Relaxed structures from a DFT study of the I2 stacking fault on (0001) in a random wurtzite Ga0.25In0.75N alloy

They can include metastable forms and reference structures, such as a clean host or a free molecule. Learned potentials proposed many of the starting structures, and made any amorphous part.

The alloy (18 Ga, 54 In and 72 N atoms), relaxed in r2SCAN:
144
Lattice="10.3611 -5.982 0 0 11.964 0 0 1.994 16.7797" pbc="T T T"
In 8.597 -4.887 0.267
Ga 6.916 -1.979 0.339
In 8.577 0.901 0.331
In 1.771 1.054 0.345
In 6.816 3.988 0.313
In 10.319 4 0.317
In 1.689 6.91 0.326
In 5.203 6.974 0.309
In 3.552 -1.951 0.375
Ga 10.357 -1.986 0.382
Ga 5.23 0.933 0.387
In 3.449 3.993 0.365
N 6.813 -1.932 2.329
N 5.188 0.833 2.362
N 0.13 4.101 2.361
N 8.619 7.033 2.425
N 1.769 1.019 2.49
N 8.599 0.995 2.453
N 6.716 4.024 2.495
N 10.346 3.97 2.469
N 3.462 4.116 2.541
N 1.73 6.837 2.473
N 5.206 6.822 2.464
N 3.626 10.001 2.538
Ga 5.24 -0.993 3.111
In 8.625 -1.014 3.136
In 3.546 2.006 3.133
In 0.025 2.067 3.099
Ga 1.755 4.991 3.103
Ga 5.135 4.999 3.146
In 8.566 5.001 3.12
In 3.467 7.917 3.109
In 6.858 8.031 3.135
In 1.772 10.947 3.138
In 10.358 1.93 3.158
In 6.853 1.953 3.166
N 5.328 -0.933 5.148
N 1.724 4.986 5.06
N 5.183 5.021 5.106
N 0.028 2.045 5.249
N 3.406 7.967 5.234
N 8.535 -0.924 5.324
N 3.663 1.906 5.298
N 10.211 1.861 5.299
N 8.609 5.002 5.27
N 6.893 8.204 5.291
N 1.729 10.904 5.285
N 6.922 1.834 5.352
Ga 6.92 -1.886 5.904
Ga 5.261 0.916 5.899
In 1.78 0.984 5.894
Ga 8.606 0.961 5.944
In 6.859 3.935 5.895
In 3.448 3.998 5.879
In 0.006 4.068 5.946
In 5.179 7.023 5.927
In 8.614 7.047 5.932
In 3.554 9.972 5.916
In 10.322 3.904 5.964
In 1.695 6.948 5.998
N 6.964 -1.938 7.875
N 5.175 0.927 7.867
N 8.79 1.062 7.916
N 1.712 0.937 8.032
N 6.813 4.006 8.042
N 10.332 3.783 8.123
N 0.199 4.118 8.104
N 3.29 4.101 8.051
N 8.623 7.001 8.081
N 5.037 7.07 8.074
N 3.452 9.776 8.087
N 1.753 6.992 8.192
In 6.938 1.941 8.616
In 3.459 2.014 8.632
In 5.177 -1.066 8.713
In 8.711 -0.945 8.692
In 0.033 2.055 8.743
In 8.613 4.948 8.736
Ga 0.035 7.896 8.709
In 6.852 8.039 8.721
In 1.71 10.875 8.719
In 5.085 5.046 8.763
Ga 1.759 5.097 8.795
Ga 3.436 7.94 8.778
N 0.004 7.812 10.692
N 6.882 1.914 10.773
N 3.444 1.983 10.783
N 1.789 5.186 10.805
N 3.594 7.917 10.798
N 10.354 -3.929 10.893
N 5.181 -1.188 10.88
N 8.799 -0.94 10.856
N 8.56 4.967 10.889
N 5.04 5.073 10.912
N 6.801 8.085 10.882
N 1.677 10.932 10.872
Ga 0.062 5.989 11.433
In 1.749 8.87 11.45
In 6.93 -0.093 11.537
In 3.459 -0.034 11.518
In 8.653 2.896 11.488
In 5.181 3.005 11.488
In 1.76 3.118 11.503
Ga 3.471 6.062 11.509
Ga 5.172 8.921 11.543
In 8.597 -2.95 11.622
In 6.838 6.047 11.598
In 10.309 6.009 11.577
N 0.021 5.973 13.404
N 3.616 6.095 13.509
N 5.223 2.967 13.618
N 5.292 8.906 13.571
N 1.717 8.973 13.605
N 6.911 -0.211 13.682
N 3.448 0.007 13.668
N 8.604 2.921 13.652
N 1.757 3.069 13.665
N 10.161 6.11 13.742
N 8.492 -3.035 13.809
N 6.896 6.129 13.769
Ga 6.861 -2.046 14.34
In 10.318 -1.961 14.326
In 1.687 1.031 14.337
In 10.328 4.018 14.305
In 3.546 4.063 14.342
In 1.75 6.933 14.262
Ga 5.21 7.039 14.258
In 3.507 9.926 14.299
In 8.65 0.881 14.351
In 5.238 0.969 14.372
In 6.907 4.036 14.361
Ga 8.535 7.038 14.386
N 5.116 7.003 16.221
N 6.849 -1.819 16.331
N 8.569 7.02 16.35
N 10.307 3.959 16.44
N 1.594 6.853 16.42
N 8.649 0.803 16.538
N 1.752 1.012 16.482
N 5.359 1.069 16.521
N 3.646 3.918 16.514
N 6.785 3.909 16.514
N 0.027 4.152 16.491
N 3.43 9.977 16.454

The alloy (18 Ga, 54 In and 72 N atoms), relaxed in r2SCAN:
144
Lattice="10.3611 -5.982 0 0 11.964 0 1.7269 -0.997 16.7871" pbc="T T T"
In 8.602 -4.897 0.258
Ga 6.916 -1.978 0.337
In 8.576 0.903 0.334
In 1.771 1.044 0.331
In 6.829 3.982 0.308
In 10.32 3.996 0.318
In 1.688 6.914 0.328
In 5.209 6.972 0.305
In 3.549 -1.952 0.38
Ga 10.36 -1.982 0.381
Ga 5.23 0.927 0.381
In 3.459 3.993 0.359
N 6.81 -1.934 2.329
N 8.62 -4.936 2.415
N 10.49 -1.881 2.362
N 5.19 0.83 2.355
N 3.622 -1.965 2.545
N 1.773 1.014 2.473
N 8.599 0.996 2.453
N 6.721 4.023 2.487
N 10.348 3.967 2.467
N 3.465 4.117 2.534
N 1.725 6.838 2.477
N 5.204 6.821 2.46
In 6.859 -3.94 3.128
In 10.392 -3.923 3.087
In 1.768 -1.012 3.141
Ga 5.239 -0.991 3.111
In 8.62 -1.013 3.136
In 3.546 2.006 3.12
Ga 1.759 4.988 3.1
Ga 5.139 4.998 3.141
In 8.569 5 3.117
In 3.467 7.911 3.114
In 10.354 1.93 3.167
In 6.851 1.954 3.163
N 1.731 4.974 5.058
N 5.192 5.019 5.1
N 10.407 -3.954 5.236
N 5.322 -0.925 5.15
N 3.397 7.952 5.242
N 6.889 -3.779 5.285
N 8.52 -0.925 5.329
N 6.919 1.841 5.343
N 3.67 1.912 5.28
N 10.197 1.865 5.31
N 8.616 5.005 5.26
N 1.723 10.92 5.286
In 8.629 -4.918 5.927
In 3.543 -1.994 5.891
Ga 6.903 -1.906 5.891
In 10.359 -1.929 5.911
Ga 5.26 0.937 5.901
In 1.807 0.996 5.918
In 6.871 3.94 5.891
In 3.465 3.994 5.882
In 5.173 7.01 5.942
Ga 8.587 0.968 5.953
In 10.323 3.914 5.971
In 1.674 6.932 5.996
N 6.922 -1.989 7.859
N 5.182 0.978 7.872
N 8.751 1.069 7.937
N 6.856 4.03 8.028
N 8.671 -4.949 8.074
N 10.528 -1.887 8.059
N 1.786 0.963 8.063
N 10.34 3.808 8.129
N 3.335 4.112 8.051
N 5.013 7.047 8.1
N 3.435 9.773 8.052
N 1.696 6.951 8.192
In 5.156 -1.038 8.644
In 8.665 -0.975 8.626
Ga 10.362 1.935 8.709
In 6.925 1.989 8.672
In 3.503 2.062 8.735
Ga 1.74 5.021 8.748
Ga 3.368 7.932 8.722
In 6.863 7.981 8.722
In 1.728 10.891 8.732
In 10.445 -3.929 8.758
In 5.143 5.025 8.814
In 8.632 4.979 8.767
N 10.273 1.954 10.688
N 1.755 4.849 10.722
N 3.393 7.942 10.696
N 8.587 -1.064 10.778
N 5.143 -1.005 10.788
N 6.767 2.071 10.846
N 10.549 -3.915 10.914
N 1.712 -0.955 10.884
N 3.534 2.207 10.931
N 8.538 5.08 10.92
N 6.898 7.791 10.895
N 5.336 4.94 10.984
In 8.651 -3.074 11.542
In 10.368 -0.075 11.454
In 6.881 0.015 11.488
In 3.46 0.112 11.535
Ga 1.8 3.029 11.486
In 8.581 3.022 11.55
In 3.471 5.93 11.477
In 5.148 8.925 11.484
In 1.652 8.959 11.489
In 10.334 -5.94 11.637
Ga 5.23 3.06 11.568
Ga 6.929 5.945 11.601
N 1.752 3.01 13.448
N 10.32 -0.052 13.622
N 6.935 -0.027 13.617
N 5.367 3.09 13.554
N 7.04 5.926 13.615
N 3.442 6.01 13.624
N 5.153 8.974 13.638
N 8.635 -3.193 13.69
N 3.47 0.071 13.692
N 8.632 3.126 13.733
N 1.515 9.083 13.67
N 10.228 5.943 13.822
In 1.682 1.047 14.343
In 3.495 3.96 14.272
Ga 6.96 4.045 14.267
In 5.243 6.942 14.313
In 1.678 7.013 14.308
In 3.39 9.987 14.322
In 10.367 -2.086 14.355
In 6.945 -2.029 14.363
In 8.621 1.042 14.357
In 5.264 1.06 14.362
Ga 10.267 4.04 14.36
Ga 8.601 6.937 14.36
N 6.861 4.009 16.228
N 8.584 -4.808 16.346
N 10.306 4.019 16.329
N 12.031 0.967 16.441
N 3.329 3.867 16.43
N 10.375 -2.182 16.543
N 3.476 -1.99 16.469
N 7.08 -1.928 16.516
N 5.374 0.922 16.528
N 8.512 0.913 16.51
N 1.756 1.164 16.504
N 5.161 6.986 16.466

The alloy (18 Ga, 54 In and 72 N atoms), relaxed in r2SCAN:
144
Lattice="10.3611 -5.982 0 0 11.964 0 -1.7269 -0.997 16.783" pbc="T T T"
In 8.593 -4.893 0.263
Ga 6.91 -1.977 0.338
In 8.576 0.904 0.329
In 1.773 1.045 0.334
In 6.823 3.992 0.31
In 10.324 3.998 0.323
In 1.691 6.912 0.329
In 5.206 6.977 0.308
In 3.553 -1.953 0.382
Ga 5.226 0.931 0.385
Ga -0.004 4 0.38
In 3.455 3.999 0.362
N 6.807 -1.933 2.33
N 8.618 -4.934 2.419
N 5.187 0.829 2.359
N 0.13 4.104 2.358
N 3.624 -1.968 2.545
N 1.77 1.013 2.477
N 8.597 0.996 2.451
N 6.718 4.024 2.491
N 3.465 4.118 2.539
N 1.73 6.838 2.476
N 5.206 6.822 2.462
N -0.013 9.95 2.475
In 6.859 -3.936 3.132
In 1.773 -1.014 3.143
Ga 5.237 -0.992 3.114
In 8.623 -1.014 3.133
In 3.543 2.005 3.123
In 0.029 2.065 3.084
Ga 1.756 4.989 3.101
Ga 5.139 5 3.146
In 8.565 5.001 3.119
In 3.468 7.91 3.118
In 6.851 1.954 3.164
In -0.006 7.908 3.162
N 1.726 4.977 5.057
N 5.192 5.022 5.107
N 5.322 -0.93 5.152
N 0.04 2.045 5.233
N 3.403 7.949 5.246
N 6.898 -3.77 5.287
N 1.732 -1.052 5.291
N 8.532 -0.927 5.323
N 3.66 1.905 5.284
N 8.608 5.006 5.265
N -0.159 7.835 5.304
N 6.918 1.837 5.351
In 8.634 -4.914 5.928
In 3.549 -2.004 5.908
Ga 6.914 -1.894 5.888
Ga 5.253 0.93 5.9
In 1.785 0.994 5.911
In 6.865 3.937 5.904
In 3.457 3.993 5.868
In 0.004 4.061 5.941
In 5.187 7.019 5.942
In -0.04 9.887 5.946
Ga 8.592 0.958 5.951
In 1.682 6.93 6.002
N 6.942 -1.955 7.849
N 5.162 0.963 7.872
N 8.762 1.053 7.933
N 3.32 4.1 8.031
N 8.682 -4.95 8.073
N 3.445 -2.218 8.081
N 1.726 0.951 8.053
N 6.837 4.02 8.052
N 0.192 4.117 8.1
N 5.057 7.075 8.098
N -0.027 9.768 8.094
N 1.719 6.949 8.198
In 6.904 -3.935 8.718
In 1.715 -1.096 8.692
In 5.164 -1.051 8.656
In 8.678 -0.974 8.669
In 3.455 2.04 8.687
In 6.924 1.96 8.65
In 8.64 4.967 8.737
Ga 0.01 7.909 8.695
In 0.064 2.079 8.801
Ga 1.778 5.039 8.793
In 5.103 5.045 8.777
Ga 3.397 7.895 8.755
N 3.443 7.779 10.75
N -0.06 7.919 10.669
N 5.148 -1.051 10.802
N 8.64 -1.139 10.832
N 1.684 -1.015 10.835
N 6.838 1.961 10.818
N 1.892 4.935 10.804
N 7.075 -3.907 10.88
N 3.331 2.087 10.858
N 8.622 5.035 10.889
N 5.086 5.081 10.922
N 0.063 2.212 10.979
In 0.053 5.908 11.442
In 1.712 8.898 11.449
In 5.166 -3.086 11.502
Ga 8.682 -2.968 11.519
In 6.905 -0.075 11.534
In 3.425 0.026 11.488
In 8.601 2.988 11.515
Ga 1.777 3.082 11.529
Ga 3.459 5.948 11.529
In 0.012 0.112 11.559
In 5.13 3.038 11.589
In 6.879 6.032 11.63
N 8.638 -2.992 13.473
N 1.911 3.117 13.523
N 3.482 -0.013 13.619
N 3.572 5.931 13.561
N 0 6.003 13.596
N 1.71 8.963 13.609
N 5.162 -3.199 13.657
N 6.862 -0.056 13.688
N 0.02 0.073 13.713
N 8.441 3.106 13.691
N 5.177 3.136 13.761
N 6.769 5.941 13.815
In 3.486 -2.022 14.349
In 8.602 1.027 14.308
In 0.029 3.957 14.26
Ga 3.5 4.06 14.255
In 1.79 6.939 14.304
Ga 5.135 6.934 14.335
In -0.039 9.985 14.325
In 8.585 -4.95 14.358
In 6.892 -2.104 14.364
In 1.812 1.083 14.353
In 5.161 1.052 14.377
Ga 6.82 4.042 14.368
N 3.4 4.019 16.219
N 5.123 -4.807 16.328
N 6.854 4.022 16.336
N 8.583 0.968 16.443
N -0.129 3.867 16.421
N 8.659 -4.822 16.515
N 6.914 -2.186 16.548
N 3.624 -1.924 16.506
N 1.919 0.931 16.522
N 5.054 0.92 16.526
N 1.706 6.987 16.456
N 0.029 9.973 16.473

The alloy (18 Ga, 54 In and 72 N atoms), relaxed in r2SCAN:
144
Lattice="10.3611 -5.982 0 0 11.964 0 1.7269 0.997 16.7871" pbc="T T T"
In 8.621 -4.896 0.27
Ga 6.932 -1.962 0.345
In 8.572 0.915 0.332
In 1.763 1.034 0.343
In 6.824 3.994 0.318
In 10.318 3.988 0.32
In 1.69 6.915 0.329
In 5.237 6.999 0.288
In 3.558 -1.952 0.388
Ga 10.365 -1.979 0.355
Ga 5.222 0.933 0.389
In 3.453 3.991 0.359
N 6.816 -1.926 2.332
N 10.495 -1.881 2.343
N 5.19 0.835 2.364
N 5.213 6.828 2.45
N 8.627 7.028 2.421
N 1.77 1.012 2.482
N 8.602 1.004 2.453
N 6.724 4.025 2.493
N 10.352 3.966 2.473
N 3.465 4.115 2.534
N 1.731 6.84 2.474
N 3.63 10 2.55
In 10.394 -3.915 3.089
Ga 5.244 -0.988 3.118
In 8.63 -1.008 3.129
In 3.543 2.006 3.127
Ga 1.759 4.99 3.094
Ga 5.139 5.001 3.132
In 8.571 4.998 3.122
In 3.471 7.911 3.111
In 6.865 8.033 3.125
In 1.776 10.948 3.147
In 10.362 1.926 3.172
In 6.855 1.957 3.171
N 1.724 4.98 5.051
N 5.183 5.015 5.091
N 10.398 -3.949 5.235
N 5.329 -0.926 5.159
N 3.394 7.956 5.241
N 8.528 -0.92 5.32
N 3.662 1.905 5.288
N 10.213 1.855 5.315
N 8.608 5.001 5.267
N 6.891 8.2 5.279
N 1.737 10.915 5.294
N 6.925 1.841 5.357
Ga 6.919 -1.895 5.899
In 10.358 -1.925 5.915
Ga 5.259 0.935 5.904
In 1.788 0.994 5.919
In 6.857 3.943 5.903
In 3.45 3.992 5.869
In 5.18 7.012 5.911
In 8.618 7.05 5.921
In 3.557 9.965 5.912
Ga 8.601 0.962 5.958
In 10.328 3.91 5.952
In 1.689 6.926 6.019
N 6.96 -1.968 7.871
N 5.177 0.976 7.875
N 8.784 1.063 7.942
N 3.286 4.087 8.032
N 10.526 -1.896 8.057
N 1.726 0.953 8.065
N 10.347 3.803 8.102
N 6.811 4.035 8.051
N 5.028 7.042 8.05
N 8.626 7.009 8.063
N 3.471 9.765 8.089
N 1.732 6.937 8.23
In 6.945 1.98 8.643
In 5.196 -1.029 8.666
In 8.703 -0.968 8.679
Ga 10.397 1.945 8.706
In 3.461 2.037 8.695
In 8.627 4.966 8.722
Ga 3.43 7.909 8.748
In 6.835 7.998 8.719
In 1.734 10.875 8.709
In 10.381 -3.929 8.759
Ga 1.719 4.987 8.791
In 5.058 5.036 8.784
N 10.393 1.991 10.672
N 3.573 7.856 10.736
N 8.779 -1.081 10.842
N 5.248 -0.984 10.811
N 6.925 2.024 10.801
N 1.698 4.803 10.799
N 10.315 -3.859 10.909
N 3.453 2.145 10.865
N 8.602 5.03 10.859
N 4.976 5.05 10.942
N 6.75 7.88 10.88
N 1.758 10.984 10.851
In 1.751 6.892 11.4
In 6.972 -2.033 11.548
Ga 10.374 -2.013 11.515
In 5.175 1.034 11.525
In 8.678 0.985 11.486
Ga 3.388 3.998 11.503
In 10.348 3.992 11.517
In 6.816 4.056 11.525
Ga 5.147 6.938 11.514
In 3.507 9.896 11.453
In 1.705 1.046 11.553
In 8.594 7.026 11.627
N 10.225 -2.073 13.512
N 3.419 3.942 13.473
N 5.304 6.909 13.508
N 8.674 1.06 13.633
N 1.71 6.962 13.567
N 3.495 9.928 13.602
N 7.058 -2.059 13.699
N 1.561 0.929 13.723
N 5.196 0.993 13.674
N 6.893 4.188 13.677
N 10.321 4.175 13.69
N 8.616 7.029 13.821
In 3.489 5.955 14.247
Ga 8.654 -2.985 14.33
In 10.357 -0.076 14.345
In 3.411 -0.021 14.329
In 1.666 3.003 14.298
In 5.198 3.036 14.347
Ga 6.925 6.047 14.289
In 5.246 8.919 14.308
In 1.687 8.993 14.28
In 6.968 -0.009 14.377
In 8.594 3.076 14.364
Ga 10.279 6.031 14.354
N 6.851 6.018 16.248
N 8.635 -2.789 16.327
N 10.306 6.017 16.33
N 12.033 2.957 16.424
N 3.336 5.87 16.414
N 10.378 -0.174 16.537
N 3.48 -0.006 16.48
N 7.085 0.07 16.531
N 5.355 2.912 16.521
N 8.5 2.918 16.52
N 1.765 3.155 16.47
N 5.166 8.98 16.464

The alloy (18 Ga, 54 In and 72 N atoms), relaxed in r2SCAN:
144
Lattice="10.3611 -5.982 0 0 11.964 0 -1.7269 0.997 16.7837" pbc="T T T"
In 8.622 -4.887 0.27
In 8.56 0.922 0.341
In 1.786 1.035 0.346
In 3.472 3.988 0.344
In 6.84 3.99 0.313
In 10.308 4.01 0.308
In 1.678 6.92 0.337
In 5.222 6.967 0.279
In 3.553 -1.956 0.394
Ga 6.92 -1.98 0.354
Ga 5.226 0.928 0.378
Ga 0.008 3.999 0.386
N 6.808 -1.934 2.34
N 8.626 -4.936 2.424
N 5.19 0.834 2.356
N 0.131 4.097 2.368
N 5.208 6.819 2.442
N 1.776 1.012 2.484
N 8.594 1.005 2.46
N 6.726 4.024 2.489
N 3.468 4.114 2.524
N 1.723 6.84 2.481
N -0.015 9.954 2.465
N 3.624 -1.963 2.556
In 6.858 -3.939 3.125
In 1.771 -1.015 3.15
Ga 5.24 -0.988 3.119
In 8.623 -1.01 3.129
In 3.546 2.008 3.128
In 0.035 2.06 3.097
Ga 1.76 4.989 3.095
Ga 5.139 4.997 3.129
In 8.569 5 3.129
In 3.47 7.909 3.104
In 6.849 1.958 3.176
In -0.006 7.915 3.17
N 1.728 4.978 5.052
N 5.186 5.016 5.086
N 5.328 -0.922 5.159
N 0.038 2.029 5.246
N 3.396 7.957 5.232
N 6.89 -3.766 5.28
N 8.525 -0.922 5.321
N 3.663 1.908 5.288
N 8.61 5.001 5.277
N -0.151 7.838 5.315
N 1.734 10.917 5.298
N 6.924 1.843 5.36
In 8.615 -4.912 5.929
In 3.557 -1.999 5.904
Ga 6.916 -1.895 5.899
Ga 5.259 0.938 5.907
In 1.794 0.995 5.928
In 6.853 3.944 5.904
In 3.455 3.995 5.871
In -0.003 4.059 5.914
In 5.176 7.011 5.91
Ga 8.6 0.959 5.959
In 1.692 6.928 6.01
In -0.031 9.889 5.961
N 6.951 -1.967 7.873
N 5.177 0.986 7.875
N 8.782 1.053 7.943
N 3.297 4.103 8.031
N 5.02 7.048 8.047
N 8.62 -4.953 8.076
N 1.741 0.959 8.08
N 6.801 4.04 8.051
N 0.165 4.09 8.058
N -0.005 9.775 8.115
N 3.473 9.766 8.076
N 1.739 6.941 8.216
In 6.948 1.985 8.641
In 5.186 -1.019 8.662
In 8.696 -0.978 8.687
In 3.475 2.062 8.704
In 8.626 4.956 8.709
Ga 0.042 7.904 8.702
In 6.819 8.001 8.721
In 1.748 10.874 8.712
In 0.023 2.054 8.753
Ga 1.726 4.998 8.779
In 5.062 5.055 8.804
Ga 3.428 7.92 8.752
N 0.033 7.912 10.666
N 3.566 7.883 10.741
N 5.224 -0.954 10.801
N 6.935 2.038 10.797
N 1.709 4.819 10.773
N 8.613 4.996 10.846
N 8.757 -1.121 10.859
N 1.779 -0.983 10.857
N -0.037 2.11 10.908
N 3.483 2.21 10.877
N 6.72 7.88 10.884
N 4.991 5.099 10.966
In 1.774 6.888 11.425
In 8.658 0.954 11.479
In 1.751 1.063 11.513
In 5.184 1.058 11.529
Ga 0.043 3.967 11.488
Ga 3.397 4.068 11.523
In 6.814 4.065 11.538
In 0.009 9.922 11.453
In 3.52 9.906 11.506
In 6.914 -2.039 11.552
Ga 5.116 6.98 11.576
In 8.573 7.005 11.558
N 0.003 3.953 13.466
N 3.433 4.179 13.501
N 8.617 0.979 13.631
N 1.856 6.899 13.602
N 5.151 7.021 13.63
N 0.021 9.921 13.603
N 6.772 -2.091 13.697
N 1.751 0.983 13.664
N 5.215 1.051 13.67
N 6.85 4.189 13.702
N 8.471 6.919 13.725
N 3.6 9.882 13.671
Ga 3.497 6.023 14.223
In 8.624 -2.983 14.332
In 1.782 3.033 14.307
In 8.572 3.027 14.296
In 5.11 3.087 14.333
In 0.036 5.946 14.287
Ga 6.805 6.054 14.311
In 1.781 8.927 14.316
Ga 5.175 8.938 14.329
In -0.037 11.945 14.317
In 6.895 -0.065 14.41
In 3.508 -0.038 14.373
N 3.428 5.99 16.196
N 5.157 -2.817 16.329
N 6.84 6.039 16.295
N 8.568 2.968 16.438
N -0.116 5.867 16.445
N 0.029 -0.003 16.47
N 3.629 0.058 16.529
N 1.918 2.913 16.489
N 5.04 2.92 16.493
N -1.671 3.154 16.498
N 1.705 8.976 16.472
N 6.921 -0.177 16.588

The alloy (18 Ga, 54 In and 72 N atoms), relaxed in r2SCAN:
144
Lattice="10.3611 -5.982 0 0 11.964 0 0 -1.994 16.7866" pbc="T T T"
In 8.583 -4.885 0.275
Ga 6.924 -1.96 0.34
In 8.579 0.927 0.338
In 6.812 3.999 0.319
In 10.311 3.997 0.3
In 1.689 6.938 0.321
In 5.2 6.999 0.287
In 3.553 -1.949 0.372
Ga 5.229 0.924 0.39
In 1.762 1.028 0.359
Ga -0.001 4.004 0.378
In 3.438 3.986 0.359
N 6.813 -1.928 2.33
N 8.612 -4.935 2.427
N 5.192 0.828 2.365
N 0.13 4.1 2.362
N 5.2 6.83 2.448
N 3.626 -1.966 2.537
N 1.767 1.006 2.496
N 8.604 1.006 2.457
N 6.718 4.026 2.492
N 10.348 3.965 2.456
N 3.458 4.112 2.535
N 1.729 6.845 2.467
In 6.853 -3.931 3.131
In 1.772 -1.023 3.146
Ga 5.241 -0.993 3.117
In 8.625 -1.007 3.131
In 3.543 2.001 3.126
In 0.025 2.062 3.092
Ga 1.755 4.993 3.095
Ga 5.132 5.002 3.127
In 8.568 4.997 3.118
In 3.465 7.916 3.117
In 6.853 1.957 3.168
In 0.001 7.913 3.173
N 1.724 4.984 5.052
N 5.184 5.017 5.083
N 5.327 -0.928 5.157
N 0.035 2.031 5.243
N 3.394 7.96 5.244
N 6.89 -3.764 5.288
N 1.736 -1.054 5.293
N 8.527 -0.921 5.321
N 3.661 1.903 5.289
N 10.213 1.855 5.315
N 8.61 5 5.264
N 6.925 1.84 5.351
In 8.616 -4.919 5.927
In 3.557 -1.996 5.918
Ga 6.918 -1.891 5.904
In 10.358 -1.924 5.916
Ga 5.261 0.933 5.9
In 1.788 0.988 5.92
In 6.855 3.942 5.893
In 3.453 3.994 5.862
In 5.177 7.008 5.913
Ga 8.599 0.961 5.956
In 10.327 3.908 5.955
In 1.69 6.927 6.023
N 6.959 -1.954 7.879
N 5.183 0.977 7.867
N 8.781 1.062 7.937
N 6.808 4.031 8.035
N 3.303 4.095 8.023
N 8.626 -4.966 8.075
N 3.474 -2.195 8.092
N 1.732 0.942 8.072
N 10.346 3.794 8.104
N 0.172 4.089 8.062
N 5.028 7.035 8.051
N 1.739 6.938 8.231
In 6.945 1.983 8.644
In 6.83 -3.957 8.701
In 1.729 -1.103 8.724
In 5.19 -1.016 8.678
In 8.71 -0.96 8.69
In 3.471 2.044 8.675
In 8.619 4.945 8.724
Ga 0.035 7.914 8.703
Ga 3.44 7.915 8.75
In 0.025 2.051 8.751
Ga 1.739 4.985 8.786
In 5.074 5.033 8.801
N 0.027 7.937 10.663
N 3.59 7.872 10.736
N 5.224 -0.949 10.825
N 6.921 2.035 10.796
N 3.463 2.166 10.835
N 1.741 4.801 10.791
N 6.743 -4.053 10.859
N 10.323 -3.862 10.908
N 8.793 -1.063 10.86
N 1.732 -1.012 10.872
N 8.587 4.986 10.862
N 5.013 5.056 10.962
In 1.772 6.893 11.374
In 8.574 -4.959 11.544
In 3.505 -2.062 11.488
In 6.962 -2.005 11.529
In 1.736 1.04 11.506
In 8.657 1.007 11.511
In 5.167 1.072 11.539
In 10.325 3.935 11.528
Ga 0.052 3.979 11.491
Ga 3.428 4 11.519
Ga 5.162 6.952 11.517
In 6.822 4.033 11.617
N 3.568 3.911 13.509
N 0.008 3.982 13.47
N 5.315 6.914 13.513
N 1.758 6.958 13.533
N 3.496 -2.023 13.646
N 8.488 -5.073 13.697
N 6.966 -1.936 13.668
N 1.724 0.934 13.655
N 5.185 1.192 13.687
N 8.602 1.2 13.677
N 10.19 3.902 13.704
N 6.871 4.034 13.813
In 10.335 0.024 14.242
In 3.518 5.95 14.238
In 5.259 -3.04 14.345
In 1.757 2.984 14.275
Ga 5.186 3.053 14.294
Ga 6.875 5.986 14.324
In 1.696 8.956 14.306
In 10.306 -6.006 14.363
In 8.672 -3.036 14.371
In 3.52 0.003 14.379
In 6.891 0.086 14.373
Ga 8.541 3.048 14.351
N 6.856 -5.777 16.321
N 5.108 3.025 16.251
N 8.564 3.037 16.326
N 10.304 -0.027 16.39
N 1.594 2.897 16.436
N 3.428 6.005 16.405
N 5.357 -2.926 16.508
N 3.635 -0.091 16.548
N 6.777 -0.069 16.527
N 0.026 0.154 16.528
N 1.749 8.972 16.46
N 8.656 -3.154 16.558
